Relaxed crystal structures

InRhF6 (R-3), relaxed in r2SCAN:
{"group": "R-3", "cell": {"a": 5.056, "c": 14.16}, "sites": [["In", "3a", 0, 0, 0], ["Rh", "3b", 0, 0, 0.5], ["F", "18f", 0.6479, 0.9876, 0.2484]]}

HfPt6In (Fm-3m), relaxed in r2SCAN:
{"group": "Fm-3m", "cell": {"a": 8.013}, "sites": [["Hf", "4a", 0, 0, 0], ["In", "4b", 0.5, 0.5, 0.5], ["Pt", "24d", 0, 0.25, 0.25]]}

InCrF6 (R-3), relaxed in r2SCAN:
{"group": "R-3", "cell": {"a": 5.091, "c": 13.909}, "sites": [["In", "3a", 0, 0, 0], ["Cr", "3b", 0, 0, 0.5], ["F", "18f", 0.6265, 0.9825, 0.2465]]}

InTaF6 (R-3), relaxed in r2SCAN:
{"group": "R-3", "cell": {"a": 7.559, "c": 7.885}, "sites": [["Ta", "3a", 0, 0, 0], ["In", "3b", 0, 0, 0.5], ["F", "18f", 0.058, 0.2273, 0.1423]]}

InVF6 (R-3), relaxed in r2SCAN:
{"group": "R-3", "cell": {"a": 5.179, "c": 13.972}, "sites": [["In", "3a", 0, 0, 0], ["V", "3b", 0, 0, 0.5], ["F", "18f", 0.6213, 0.9854, 0.2473]]}

InMo3F12 (R-3), relaxed in r2SCAN:
{"group": "R-3", "cell": {"a": 5.204, "c": 29.097}, "sites": [["In", "3a", 0, 0, 0], ["Mo", "3b", 0, 0, 0.5], ["Mo", "6c", 0, 0, 0.2495], ["F", "18f", 0.3648, 0.0003, 0.1253], ["F", "18f", 0.9715, 0.6634, 0.042]]}

InVMoF6 (Ima2), relaxed in r2SCAN:
{"group": "Ima2", "cell": {"a": 7.611, "b": 10.897, "c": 7.633}, "sites": [["V", "4a", 0, 0, 0], ["Mo", "4b", 0.25, 0.2503, 0.2498], ["In", "4b", 0.25, 0.7228, 0.1167], ["F", "4b", 0.25, 0.9341, 0.0063], ["F", "4b", 0.25, 0.3227, -0.0003], ["F", "8c", 0.0473, 0.1346, 0.183], ["F", "8c", 0.0525, 0.1306, 0.8145]]}

InMo3F12 (P21/c), relaxed in r2SCAN:
{"group": "P2_1/c", "cell": {"a": 15.455, "b": 5.219, "c": 5.708, "beta": 97.01}, "sites": [["In", "2a", 0, 0, 0], ["Mo", "2b", 0.5, 0, 0], ["Mo", "4e", 0.2505, -0.0001, -0.0012], ["F", "4e", 0.0353, 0.1762, 0.3233], ["F", "4e", 0.5332, 0.1849, 0.3154], ["F", "4e", 0.2169, 0.3141, 0.184], ["F", "4e", 0.284, 0.8144, 0.3136], ["F", "4e", 0.126, 0.8608, -0.002], ["F", "4e", 0.3753, 0.1344, -0.0006]]}

InMo3F12 (R-3m), relaxed in r2SCAN:
{"group": "R-3m", "cell": {"a": 7.785, "c": 19.175}, "sites": [["In", "3a", 0, 0, 0], ["Mo", "9d", 0.5, 0, 0.5], ["F", "18h", 0.8752, 0.1248, 0.0635], ["F", "18h", 0.1233, 0.8767, 0.1854]]}
